Relaxed structures from a DFT study of an adatom of Ni on free-standing monolayer GaS

They can include metastable forms and reference structures, such as a clean host or a free molecule. Learned potentials proposed many of the starting structures, and made any amorphous part.

A slab (Ga72NiS72, charge -1, net moment 1 μB), relaxed in rev-vdW-DF2:
145
Lattice="21.6599 0 0 -10.83 18.7581 0 0 0 21" pbc="T T F"
S 5.333 17.681 7.859
S 9.089 17.706 7.911
S 3.607 2.091 7.987
S 7.224 2.086 7.968
S 10.842 2.084 7.977
S 14.466 2.081 8.039
S 18.068 2.082 7.981
S -1.803 5.181 8.049
S 1.81 5.202 7.984
S 5.422 5.213 7.967
S 9.034 5.212 7.964
S 12.645 5.202 7.976
S 16.259 5.198 8.015
S -3.608 8.321 7.986
S -0.005 8.327 7.967
S 3.612 8.336 7.961
S 7.227 8.34 7.957
S 10.838 8.337 7.967
S 14.446 8.33 7.972
S -5.418 11.457 7.974
S -1.813 11.452 7.969
S 1.794 11.454 7.951
S 5.417 11.468 7.951
S 9.029 11.47 7.956
S 12.638 11.465 7.965
S -7.226 14.594 7.978
S -3.62 14.586 7.97
S -0.016 14.582 7.96
S 3.587 14.574 7.956
S 7.225 14.606 7.978
S 10.83 14.6 8.003
S -9.03 17.732 8.023
S -5.419 17.717 7.971
S -1.814 17.714 7.964
S 1.787 17.714 7.971
S -0.013 2.084 8.083
Ga 5.419 9.385 9.045
Ga 9.031 9.387 9.049
Ga 3.601 12.497 9.043
Ga 5.393 15.649 9.033
Ga 7.189 18.672 8.953
Ga 3.618 0.009 9.085
Ga 7.217 -0.001 9.058
Ga 1.814 3.131 9.111
Ga 5.42 3.129 9.063
Ga 9.034 3.126 9.058
Ga 12.647 3.124 9.089
Ga 0.011 6.25 9.085
Ga 10.844 6.25 9.059
Ga 14.451 6.244 9.078
Ga 18.05 6.245 9.115
Ga 3.614 6.253 9.061
Ga 7.229 6.256 9.052
Ga -1.808 9.367 9.068
Ga 1.799 9.374 9.05
Ga 12.645 9.38 9.059
Ga 16.248 9.369 9.07
Ga -7.222 12.507 9.064
Ga -3.615 12.5 9.061
Ga -0.007 12.498 9.051
Ga 7.222 12.515 9.05
Ga 10.832 12.506 9.063
Ga -9.022 15.64 9.095
Ga -5.422 15.634 9.067
Ga -1.813 15.63 9.056
Ga 1.79 15.631 9.052
Ga 9.021 15.677 9.079
Ga 3.621 18.737 9.087
Ga -0.007 18.753 9.063
Ga 16.295 3.094 9.15
Ga 19.818 3.098 9.183
Ga 10.808 18.742 9.152
Ga 17.507 0.256 11.32
Ga 3.635 0.008 11.539
Ga 7.22 -0.002 11.517
Ga 5.433 3.133 11.523
Ga 9.033 3.128 11.517
Ga 12.639 3.124 11.546
Ga 14.454 6.246 11.533
Ga 0.024 6.28 11.536
Ga 3.625 6.266 11.52
Ga 7.232 6.261 11.51
Ga 10.842 6.254 11.518
Ga -5.412 9.372 11.531
Ga -1.808 9.371 11.529
Ga 1.806 9.388 11.509
Ga 5.423 9.392 11.504
Ga 9.03 9.392 11.509
Ga 12.643 9.385 11.518
Ga -7.222 12.509 11.525
Ga -3.615 12.501 11.52
Ga -0.008 12.497 11.51
Ga 3.599 12.498 11.5
Ga 7.221 12.524 11.507
Ga 10.83 12.515 11.517
Ga -5.42 15.633 11.528
Ga -1.815 15.628 11.516
Ga 1.781 15.621 11.513
Ga 5.384 15.642 11.497
Ga 8.998 15.726 11.545
Ga -0.024 18.751 11.521
Ga 16.324 2.967 11.619
Ga 1.847 3.149 11.569
Ga 18.046 6.231 11.573
Ga -9.025 15.649 11.553
Ga 3.563 18.725 11.553
Ga 10.786 18.743 11.621
Ga 19.822 3.092 11.661
S 3.658 2.093 12.639
S 7.233 2.085 12.609
S 10.816 2.078 12.617
S 1.838 5.247 12.637
S 5.435 5.224 12.607
S 9.03 5.216 12.605
S 12.631 5.217 12.624
S 16.219 5.209 12.618
S -1.748 5.268 12.635
S -3.61 8.345 12.631
S 7.226 8.347 12.598
S 10.83 8.344 12.601
S 14.435 8.345 12.617
S 0.018 8.367 12.622
S 3.622 8.356 12.599
S -5.417 11.463 12.613
S -1.81 11.462 12.609
S 1.801 11.464 12.603
S 5.414 11.471 12.593
S 9.02 11.471 12.603
S 12.633 11.466 12.612
S -7.214 14.584 12.624
S -3.614 14.584 12.611
S -0.02 14.573 12.605
S 3.584 14.565 12.587
S 7.197 14.602 12.585
S 10.817 14.586 12.594
S -8.963 17.728 12.633
S -5.392 17.713 12.623
S -1.822 17.708 12.613
S 1.733 17.685 12.628
Ni 19.243 0.788 12.694
S 0.082 2.111 12.696
S 14.397 2.052 12.65
S 5.301 17.639 12.673
S 9.23 17.591 12.917
S 18.07 2.502 13.141

A slab (Ga72NiS72, charge -2), relaxed in rev-vdW-DF2:
145
Lattice="21.6599 0 0 -10.83 18.7581 0 0 0 21" pbc="T T F"
S 17.978 2.02 7.795
S -1.792 5.295 7.806
S 3.643 2.046 7.861
S 7.221 2.08 7.898
S 10.831 2.079 7.887
S 14.443 2.08 7.928
S 5.392 5.199 7.911
S 9.017 5.202 7.888
S 12.637 5.204 7.878
S 16.26 5.199 7.909
S 0.005 8.345 7.915
S 3.599 8.326 7.912
S 7.211 8.326 7.886
S 10.826 8.329 7.876
S 14.442 8.333 7.871
S -3.611 8.37 7.882
S -5.418 11.481 7.87
S -1.801 11.48 7.888
S 1.807 11.47 7.893
S 5.412 11.46 7.891
S 9.021 11.457 7.887
S 12.632 11.464 7.879
S -7.226 14.605 7.883
S -3.611 14.601 7.889
S 0.006 14.599 7.896
S 3.615 14.593 7.897
S 7.228 14.592 7.908
S 10.818 14.595 7.903
S -5.424 17.714 7.91
S -1.803 17.72 7.896
S 1.815 17.718 7.902
S -0.025 2.088 7.961
S 1.78 5.187 7.965
S -9.062 17.746 8.008
S 5.437 17.713 7.964
S 9.04 17.739 8.04
Ga 3.613 0.025 9.05
Ga 7.21 0 8.994
Ga 10.835 0 8.987
Ga 5.386 3.098 9.008
Ga 9.021 3.113 8.983
Ga 12.634 3.122 8.987
Ga 16.297 3.096 9.002
Ga 19.73 3.18 8.952
Ga -0.02 6.223 9.049
Ga 3.578 6.228 9.021
Ga 7.198 6.234 8.982
Ga 10.829 6.24 8.969
Ga 14.451 6.243 8.972
Ga -3.571 6.262 8.966
Ga -5.416 9.394 8.964
Ga -1.795 9.388 8.984
Ga 1.797 9.381 8.997
Ga 5.404 9.369 8.983
Ga 9.017 9.368 8.97
Ga 12.637 9.373 8.961
Ga -7.222 12.522 8.966
Ga -3.612 12.516 8.972
Ga 0.004 12.512 8.983
Ga 3.61 12.509 8.984
Ga 7.218 12.505 8.983
Ga 10.827 12.51 8.978
Ga -5.422 15.641 8.991
Ga -1.805 15.639 8.983
Ga 1.814 15.638 8.992
Ga 5.423 15.621 9.015
Ga 9.026 15.629 9.043
Ga 12.626 15.635 9.009
Ga 3.619 18.753 9.023
Ga 18.054 0.054 9.089
Ga 1.834 3.064 9.111
Ga -0.009 0.089 9.169
Ga -1.194 3.52 11.247
Ga 10.836 0.001 11.448
Ga 9.018 3.111 11.44
Ga 12.643 3.12 11.44
Ga 7.2 6.23 11.44
Ga 10.833 6.237 11.428
Ga 14.456 6.241 11.427
Ga -3.582 6.283 11.43
Ga -5.417 9.4 11.42
Ga -1.805 9.414 11.445
Ga 5.406 9.371 11.44
Ga 9.02 9.361 11.429
Ga 12.641 9.365 11.42
Ga -7.212 12.507 11.425
Ga -3.615 12.525 11.431
Ga 0.002 12.521 11.443
Ga 3.61 12.512 11.442
Ga 7.213 12.487 11.443
Ga 10.834 12.49 11.437
Ga -1.806 15.643 11.442
Ga 7.207 0.003 11.456
Ga 3.587 0.068 11.517
Ga 5.339 3.081 11.472
Ga 16.362 3.099 11.474
Ga 1.315 3.249 11.528
Ga 3.586 6.237 11.48
Ga -0.009 6.318 11.521
Ga 1.806 9.408 11.456
Ga -9.006 15.602 11.457
Ga -5.422 15.646 11.45
Ga 1.812 15.64 11.453
Ga 5.416 15.613 11.467
Ga 9.025 15.58 11.498
Ga 3.633 18.753 11.479
Ga 18.098 0.09 11.566
Ga -0.022 0.079 11.657
S 7.228 2.085 12.531
S 10.833 2.085 12.534
S 14.441 2.101 12.515
S 5.417 5.2 12.539
S 9.028 5.205 12.521
S 12.639 5.213 12.523
S 16.26 5.229 12.506
S 7.219 8.326 12.523
S 10.833 8.326 12.513
S 14.443 8.337 12.51
S -3.63 8.392 12.516
S 3.613 8.359 12.541
S 9.026 11.437 12.522
S 12.645 11.442 12.513
S -5.416 11.474 12.521
S -1.814 11.504 12.531
S 1.809 11.495 12.541
S 5.409 11.453 12.532
S -7.197 14.554 12.543
S -3.608 14.599 12.529
S -0.001 14.603 12.534
S 3.599 14.577 12.548
S -5.405 17.709 12.549
S -1.8 17.719 12.535
S 1.8 17.716 12.549
S 5.405 17.664 12.549
S 3.598 2.109 12.579
S 1.801 5.309 12.635
S -1.839 5.381 12.624
S 0.001 8.454 12.576
S 7.202 14.534 12.566
S 10.851 14.536 12.56
S -8.985 17.623 12.556
S 9 17.608 12.625
Ni 19.931 1.821 12.735
S 17.82 1.977 12.886
S 0.351 1.772 13.205
